Relaxed surfaces of HfC4Nb2Ti2As (R-3m)

Miller indices refer to the conventional cell with roughly a = 3.2 Å, c = 41.2 Å. A slab's termination, or an adsorbate's site, needn't be the most stable one. Unless it was free, the lattice is the bulk crystal's, which may come from another functional.

A (1 0 -1 10) slab (5 As, 20 C, 5 Hf, 10 Nb and 10 Ti atoms), relaxed in r2SCAN:
50
Lattice="3.2144 0 0 0 16.586 0 0 0 24.7565" pbc="T T F"
As 1.607 5.07 7.32
Ti 0 7.264 7.653
C 1.607 8.632 7.711
C 1.607 11.786 7.778
C 1.607 15.094 7.824
C 1.607 1.644 7.894
Nb 0 10.273 7.939
Hf 0 13.426 7.895
Nb 0 0.036 8.023
Ti 0 3.044 7.988
Ti 1.607 8.774 9.924
As 0 6.705 10.01
C 0 10.199 10.043
C 0 0.043 10.072
C 0 3.268 10.072
Nb 1.607 11.78 10.12
C 0 13.372 10.081
Nb 1.607 1.692 10.176
Ti 1.607 4.679 10.214
Hf 1.607 14.957 10.171
Ti 0 10.345 12.18
Hf 0 0 12.378
C 1.607 1.634 12.362
Nb 0 3.247 12.375
C 1.607 4.842 12.365
As 1.607 8.293 12.378
C 1.607 11.744 12.391
Nb 0 13.339 12.381
C 1.607 14.952 12.395
Ti 0 6.241 12.576
Ti 1.607 11.907 14.542
Hf 1.607 1.629 14.586
Nb 1.607 4.806 14.636
Nb 1.607 14.894 14.581
C 0 3.214 14.676
C 0 6.387 14.714
As 0 9.881 14.746
C 0 13.318 14.685
C 0 16.543 14.684
Ti 1.607 7.812 14.833
Nb 0 16.55 16.733
Nb 0 6.313 16.818
Ti 0 13.542 16.769
C 1.607 1.492 16.932
Hf 0 3.16 16.862
C 1.607 14.942 16.862
C 1.607 4.8 16.979
C 1.607 7.954 17.046
Ti 0 9.322 17.103
As 1.607 11.516 17.436

A (1 0 -1 10) slab with As2 beyond the crystal's formula (12 As, 40 C, 10 Hf, 20 Nb and 20 Ti atoms), relaxed in r2SCAN:
102
Lattice="6.4288 0 0 0 16.586 0 0 0 28.844" pbc="T T F"
As 0 1.972 7.827
As 1.769 2.011 9.483
As 4.66 2.011 9.483
Ti 0 4.194 9.589
Ti 3.214 4.291 9.669
C 1.597 5.579 9.713
C 4.832 5.579 9.713
C 1.609 8.703 9.816
C 4.82 8.703 9.816
Hf 0 10.325 9.933
Hf 3.214 10.329 9.933
C 1.609 11.988 9.864
C 4.82 11.988 9.864
C 1.593 15.114 9.923
C 4.836 15.114 9.923
Nb 0 7.183 9.977
Nb 3.214 7.212 9.979
Ti 0 16.517 10.014
Nb 0 13.515 10.062
Nb 3.214 13.493 10.063
Ti 3.214 16.45 10.06
Ti 1.603 5.66 11.95
Ti 4.825 5.66 11.95
As 0 3.588 11.985
As 3.214 3.584 12.023
C 0 0.144 12.125
C 3.214 0.14 12.14
C 0 7.089 12.09
C 3.214 7.092 12.087
C 0 10.26 12.123
C 3.214 10.263 12.123
C 0 13.513 12.116
C 3.214 13.506 12.117
Nb 1.605 8.668 12.157
Nb 4.823 8.668 12.157
Hf 1.607 11.849 12.213
Hf 4.821 11.849 12.213
Nb 1.609 15.161 12.215
Nb 4.82 15.161 12.215
Ti 1.603 1.545 12.305
Ti 4.826 1.545 12.305
Ti 0 7.215 14.214
Ti 3.214 7.226 14.215
Nb 0 0.127 14.428
Nb 3.214 0.121 14.422
C 1.603 1.726 14.414
C 4.825 1.726 14.414
As 1.611 5.178 14.422
As 4.817 5.178 14.422
C 1.603 8.63 14.43
C 4.825 8.63 14.43
Nb 0 10.229 14.416
Nb 3.214 10.236 14.422
C 1.606 11.836 14.434
C 4.823 11.836 14.434
Hf 0 13.471 14.422
Hf 3.214 13.471 14.422
C 1.606 15.106 14.41
C 4.823 15.106 14.41
Ti 0 3.142 14.63
Ti 3.214 3.13 14.63
Ti 1.603 8.811 16.54
Ti 4.826 8.811 16.54
Nb 1.609 11.781 16.629
Nb 4.82 11.781 16.629
Hf 1.607 15.094 16.631
Hf 4.821 15.094 16.631
C 0 0.096 16.721
C 3.214 0.094 16.721
Nb 1.605 1.689 16.687
Nb 4.823 1.689 16.687
C 0 10.212 16.719
C 3.214 10.216 16.704
C 0 13.429 16.728
C 3.214 13.436 16.727
C 0 3.267 16.754
C 3.214 3.265 16.757
As 3.214 6.773 16.821
Ti 1.603 4.696 16.894
Ti 4.825 4.696 16.894
As 0 6.769 16.859
Ti 0 10.425 18.83
Ti 3.214 10.492 18.784
Nb 0 13.428 18.782
Nb 3.214 13.449 18.781
Hf 0 0.031 18.911
Hf 3.214 0.027 18.911
Nb 3.214 3.145 18.865
Nb 0 3.174 18.867
C 1.593 11.829 18.921
C 4.836 11.829 18.921
C 1.609 1.653 19.028
C 4.82 1.653 19.028
C 1.609 14.955 18.98
C 4.82 14.955 18.98
C 1.597 4.777 19.131
C 4.832 4.777 19.131
Ti 3.214 6.065 19.175
Ti 0 6.163 19.255
As 1.769 8.345 19.361
As 4.66 8.345 19.361
As 0 8.384 21.017

A (1 0 -1 10) slab with As2 beyond the crystal's formula (7 As, 20 C, 5 Hf, 10 Nb and 10 Ti atoms), relaxed in r2SCAN:
52
Lattice="3.2144 0 0 0 16.586 0 0 0 28.844" pbc="T T F"
As 0 1.783 7.929
Ti 0 4.339 9.515
As 1.607 2.157 9.662
C 1.607 5.642 9.66
C 1.607 8.736 9.799
Hf 0 10.352 9.921
C 1.607 12.013 9.853
C 1.607 15.141 9.925
Nb 0 7.242 9.964
Ti 0 16.48 10.038
Nb 0 13.514 10.061
As 0 3.582 11.934
Ti 1.607 5.654 11.915
C 0 7.096 12.079
Nb 1.607 8.675 12.146
C 0 10.272 12.109
C 0 13.513 12.115
C 0 0.134 12.157
Hf 1.607 11.862 12.204
Nb 1.607 15.161 12.227
Ti 1.607 1.524 12.361
Ti 0 7.21 14.199
C 1.607 1.728 14.443
As 1.607 5.178 14.422
C 1.607 8.629 14.401
Nb 0 10.236 14.391
C 1.607 11.837 14.426
Hf 0 13.471 14.422
C 1.607 15.106 14.418
Nb 0 0.121 14.453
Ti 0 3.146 14.645
Ti 1.607 8.832 16.483
Nb 1.607 11.781 16.617
Hf 1.607 15.081 16.64
C 0 0.084 16.735
Nb 1.607 1.681 16.698
C 0 10.223 16.687
C 0 13.429 16.729
C 0 3.261 16.765
Ti 1.607 4.702 16.929
As 0 6.774 16.91
Ti 0 10.463 18.806
Nb 0 13.428 18.783
Hf 0 0.004 18.923
Nb 0 3.114 18.88
C 1.607 11.801 18.919
C 1.607 1.62 19.045
C 1.607 14.93 18.991
C 1.607 4.714 19.184
As 1.607 8.199 19.182
Ti 0 6.018 19.329
As 0 8.573 20.915
